Relaxed structures: F-43m GaAs(111)B on R-3m RbYS2(0001)

4 cells of GaAs(111)B on 4 of RbYS2(0001), with [01-1] along [1-210]; the film is strained by +1.3% and +1.3% in the plane and −0.5% along its normal. The learned potential PET-MAD placed the film on the substrate, for up to three pairs of terminations. DFT then relaxed up to 6 Å on each side of the interface, with the rest of the substrate held and the rest of the film rigid, and the same atoms of each slab alone.

The interface (28 As, 28 Ga, 12 Rb, 24 S and 12 Y atoms), relaxed in r2SCAN+rVV10:
104
Lattice="-8.095 0 0 4.0475 -7.0104 0 0 0 60.48" pbc="T T F"
Rb -2.05 -3.521 7.902
Rb -4.074 -0.015 7.902
S -4.044 -4.669 9.975
S -0.012 -4.678 9.95
S -6.068 -1.164 9.975
S -2.036 -1.173 9.95
Y 2.036 -5.836 11.408
Y 0.012 -2.33 11.408
Y -2.047 -5.854 11.451
Y -4.071 -2.348 11.451
S 0.011 -7.001 12.914
S -2.012 -3.495 12.914
S 2.007 -3.512 12.914
S -0.017 -0.007 12.914
Rb -4.048 -4.674 15.223
Rb 0 -4.674 15.223
Rb -6.071 -1.168 15.223
Rb -2.024 -1.168 15.223
S -2.024 -5.842 17.555
S 2.024 -5.842 17.555
S -4.048 -2.337 17.555
S 0 -2.337 17.555
Y -2.024 -3.505 19.031
Y 2.024 -3.505 19.031
Y -4.047 0 19.031
Y 0 0 19.031
S -4.048 -4.674 20.508
S 0 -4.674 20.508
S -6.071 -1.168 20.508
S -2.024 -1.168 20.508
Rb -2.024 -5.842 22.84
Rb 2.024 -5.842 22.84
Rb -4.048 -2.337 22.84
Rb 0 -2.337 22.84
S 0.008 -7.004 25.168
S -1.96 -3.467 25.197
S 1.977 -3.47 25.19
S 0.005 -0.056 25.19
Y -4.041 -4.667 26.587
Y 0.007 -4.73 26.673
Y -6.022 -1.137 26.675
Y -2.072 -1.13 26.672
S -2.038 -5.821 28.047
S 2.038 -5.831 28.048
S -4.039 -2.352 28.048
S 0.048 -2.309 28.431
Rb -4.075 -0.005 30.26
Rb -4.103 -4.689 30.385
Ga 0.295 -2.17 30.666
As -2.151 -5.981 32.791
As 1.854 -5.917 32.787
As -4.263 -2.339 32.788
As -0.152 -2.41 33.032
Ga -2.353 -3.67 33.605
Ga 3.886 -6.934 33.703
Ga 1.991 -3.654 33.706
Ga -4.181 -0.048 33.766
As -2.15 -3.559 36.097
As 1.875 -3.563 36.158
As -4.186 -0.064 36.191
As -0.139 -0.073 36.157
Ga -4.185 -4.738 36.938
Ga -0.137 -4.738 36.938
Ga -6.208 -1.232 36.938
Ga -2.161 -1.232 36.938
As -4.184 -4.738 39.387
As -0.137 -4.738 39.387
As -6.208 -1.232 39.387
As -2.16 -1.232 39.387
Ga -2.161 -5.906 40.185
Ga 1.887 -5.906 40.185
Ga -4.185 -2.401 40.185
Ga -0.137 -2.401 40.185
As -2.161 -5.906 42.634
As 1.887 -5.906 42.634
As -4.184 -2.401 42.634
As -0.137 -2.401 42.634
Ga -2.161 -3.569 43.431
Ga 1.887 -3.569 43.431
Ga -4.185 -0.064 43.431
Ga -0.137 -0.064 43.431
As -2.16 -3.569 45.88
As 1.887 -3.569 45.88
As -4.184 -0.064 45.88
As -0.137 -0.064 45.88
Ga -4.185 -4.738 46.678
Ga -0.137 -4.738 46.678
Ga -6.208 -1.232 46.678
Ga -2.161 -1.232 46.678
As -4.189 -4.735 49.12
As -0.133 -4.735 49.119
As -6.207 -1.237 49.121
As -2.161 -1.232 49.122
Ga -2.162 -5.905 49.894
Ga 1.885 -5.902 49.958
Ga -4.189 -2.404 49.961
Ga -0.134 -2.404 49.961
As -2.16 -5.914 52.389
As 1.887 -5.644 52.444
As -4.418 -2.544 52.447
As 0.099 -2.544 52.448
Ga -2.159 -3.396 52.524
Ga -4.027 -0.164 52.524
Ga -0.292 -0.162 52.523

The strained slab of F-43m GaAs(111)B alone (28 As and 28 Ga atoms), relaxed in r2SCAN+rVV10:
56
Lattice="-8.095 0 0 4.0475 -7.0104 0 0 0 34.56" pbc="T T F"
Ga -2.183 -1.201 6.854
As -2.156 -5.894 7.804
As 1.89 -6.011 8.097
As -4.077 -2.327 8.095
As -0.269 -2.309 8.091
Ga 1.873 -3.544 8.542
Ga -4.039 -6.972 8.933
Ga -0.276 -6.979 8.938
Ga -2.164 -3.723 8.932
As 1.884 -3.555 11.145
As -2.159 -3.562 11.357
As -4.187 -0.05 11.364
As -0.131 -0.05 11.358
Ga -4.181 -4.727 12.097
Ga -0.134 -4.727 12.097
Ga -6.205 -1.222 12.097
Ga -2.157 -1.222 12.097
As -4.181 -4.727 14.546
As -0.133 -4.727 14.546
As -6.205 -1.221 14.546
As -2.157 -1.221 14.546
Ga -2.157 -5.895 15.344
Ga 1.89 -5.895 15.344
Ga -4.181 -2.39 15.344
Ga -0.134 -2.39 15.344
As -2.157 -5.895 17.793
As 1.89 -5.895 17.793
As -4.181 -2.39 17.793
As -0.133 -2.39 17.793
Ga -2.157 -3.558 18.59
Ga 1.89 -3.558 18.59
Ga -4.181 -0.053 18.59
Ga -0.134 -0.053 18.59
As -2.157 -3.558 21.039
As 1.89 -3.558 21.039
As -4.181 -0.053 21.039
As -0.133 -0.053 21.039
Ga -4.181 -4.727 21.837
Ga -0.134 -4.727 21.837
Ga -6.205 -1.222 21.837
Ga -2.157 -1.222 21.837
As -4.186 -4.724 24.279
As -0.13 -4.724 24.278
As -6.204 -1.226 24.28
As -2.157 -1.222 24.28
Ga -2.159 -5.894 25.052
Ga 1.889 -5.891 25.117
Ga -4.185 -2.393 25.12
Ga -0.13 -2.393 25.12
As -2.157 -5.903 27.548
As 1.891 -5.633 27.603
As -4.414 -2.533 27.606
As 0.102 -2.533 27.607
Ga -2.155 -3.385 27.683
Ga -4.023 -0.153 27.683
Ga -0.289 -0.151 27.682

The interface (28 As, 28 Ga, 12 Rb, 24 S and 12 Y atoms), relaxed in r2SCAN+rVV10:
104
Lattice="-8.095 0 0 4.0475 -7.0104 0 0 0 61.44" pbc="T T F"
Rb -2.05 -3.521 6.978
Rb -4.074 -0.015 6.978
S -0.012 -4.678 9.026
S -2.036 -1.173 9.026
S -4.044 -4.669 9.051
S -6.068 -1.164 9.051
Y -2.047 -5.854 10.527
Y 2.036 -5.836 10.484
Y -4.071 -2.348 10.527
Y 0.012 -2.33 10.484
S 0.011 -7.001 11.991
S -2.012 -3.495 11.991
S 2.007 -3.512 11.99
S -0.017 -0.007 11.99
Rb -4.048 -4.674 14.299
Rb 0 -4.674 14.299
Rb -6.071 -1.168 14.299
Rb -2.024 -1.168 14.299
S -2.024 -5.842 16.631
S 2.024 -5.842 16.631
S -4.048 -2.337 16.631
S 0 -2.337 16.631
Y -2.024 -3.505 18.108
Y 2.024 -3.505 18.108
Y -4.047 0 18.108
Y 0 0 18.108
S -4.048 -4.674 19.584
S 0 -4.674 19.584
S -6.071 -1.168 19.584
S -2.024 -1.168 19.584
Rb -2.024 -5.842 21.916
Rb 2.024 -5.842 21.916
Rb -4.048 -2.337 21.916
Rb 0 -2.337 21.916
S -4.035 -7.007 24.228
S -6.059 -3.499 24.228
S -2.035 -3.515 24.222
S -4.059 -0.011 24.223
Y 0.009 -4.669 25.707
Y -2.014 -1.163 25.707
Y -4.065 -4.684 25.751
Y -6.088 -1.178 25.754
S 2.005 -5.852 27.146
S -2.016 -5.835 27.172
S -4.039 -2.332 27.172
S -0.019 -2.347 27.153
Rb -2.019 -3.506 29.355
Rb -4.039 0 29.375
As -2.009 -5.795 32.235
As 2.152 -5.816 32.2
As -3.964 -2.39 32.241
Ga 0.088 -5.172 33.304
Ga -3.992 -4.674 33.264
Ga -5.572 -0.913 33.291
Ga -2.393 -0.892 33.316
As -3.976 -4.665 35.701
As 0.074 -4.644 35.688
As -6.013 -1.167 35.682
As -1.927 -1.173 35.694
Ga -3.973 -6.98 36.485
Ga 0.077 -7.001 36.481
Ga -5.981 -3.505 36.483
Ga -1.97 -3.51 36.484
As -3.983 -6.997 38.937
As 0.064 -6.997 38.937
As -6.007 -3.492 38.937
As -1.96 -3.492 38.937
Ga -1.96 -5.828 39.735
Ga 2.088 -5.828 39.735
Ga -3.984 -2.323 39.735
Ga 0.064 -2.323 39.735
As -1.96 -5.829 42.184
As 2.088 -5.829 42.184
As -3.983 -2.323 42.184
As 0.064 -2.323 42.184
Ga -3.984 -4.66 42.981
Ga 0.064 -4.66 42.981
Ga -6.007 -1.155 42.981
Ga -1.96 -1.155 42.981
As -3.983 -4.66 45.431
As 0.064 -4.66 45.431
As -6.007 -1.155 45.431
As -1.959 -1.155 45.431
Ga -3.984 -6.997 46.228
Ga 0.064 -6.997 46.228
Ga -6.007 -3.492 46.228
Ga -1.96 -3.492 46.228
As -3.983 -6.997 48.677
As 0.064 -6.997 48.677
As -6.007 -3.492 48.677
As -1.96 -3.492 48.677
Ga 2.087 -5.843 49.39
Ga -3.971 -2.316 49.39
Ga 0.052 -2.315 49.39
Ga -1.961 -5.829 49.723
As 2.086 -5.814 51.818
As -3.992 -2.326 51.818
As 0.078 -2.325 51.821
Ga -1.957 -1.153 52.052
As -1.963 -5.823 52.421
Ga -4.209 -4.528 52.919
Ga 0.284 -4.529 52.924
Ga -6.005 -1.406 52.924
As -5.999 -3.49 54.465

The strained slab of F-43m GaAs(111)B alone (28 As and 28 Ga atoms), relaxed in r2SCAN+rVV10:
56
Lattice="-8.095 0 0 4.0475 -7.0104 0 0 0 35.84" pbc="T T F"
As -2.004 -5.807 6.83
As 2.173 -5.819 6.835
As -3.954 -2.409 6.834
Ga 0.086 -5.219 7.891
Ga -3.965 -4.676 7.894
Ga -5.516 -0.901 7.892
Ga -2.406 -0.902 7.901
As -3.968 -4.674 10.322
As 0.08 -4.637 10.276
As -6.023 -1.188 10.276
As -1.906 -1.191 10.283
Ga -3.965 -6.988 11.085
Ga -5.974 -3.516 11.084
Ga -1.962 -3.519 11.085
Ga -3.966 -0.001 11.061
As -3.973 -7.009 13.532
As 0.075 -7.009 13.532
As -5.996 -3.503 13.532
As -1.949 -3.503 13.532
Ga -1.949 -5.84 14.329
Ga 2.098 -5.84 14.329
Ga -3.973 -2.335 14.329
Ga 0.074 -2.335 14.329
As -1.949 -5.84 16.779
As 2.099 -5.84 16.779
As -3.973 -2.335 16.779
As 0.075 -2.335 16.779
Ga -3.973 -4.671 17.576
Ga 0.074 -4.671 17.576
Ga -5.997 -1.166 17.576
Ga -1.949 -1.166 17.576
As -3.973 -4.672 20.025
As 0.075 -4.672 20.025
As -5.996 -1.167 20.025
As -1.949 -1.167 20.025
Ga -3.973 -7.008 20.823
Ga 0.074 -7.008 20.823
Ga -5.997 -3.503 20.823
Ga -1.949 -3.503 20.823
As -3.973 -7.009 23.272
As 0.075 -7.009 23.272
As -5.996 -3.503 23.272
As -1.949 -3.503 23.272
Ga 2.097 -5.855 23.985
Ga -3.96 -2.327 23.985
Ga 0.063 -2.327 23.985
Ga -1.95 -5.841 24.318
As 2.096 -5.826 26.413
As -3.981 -2.337 26.413
As 0.089 -2.336 26.416
Ga -1.947 -1.165 26.647
As -1.952 -5.835 27.016
Ga -4.199 -4.539 27.514
Ga 0.294 -4.541 27.519
Ga -5.994 -1.417 27.519
As -5.988 -3.501 29.059
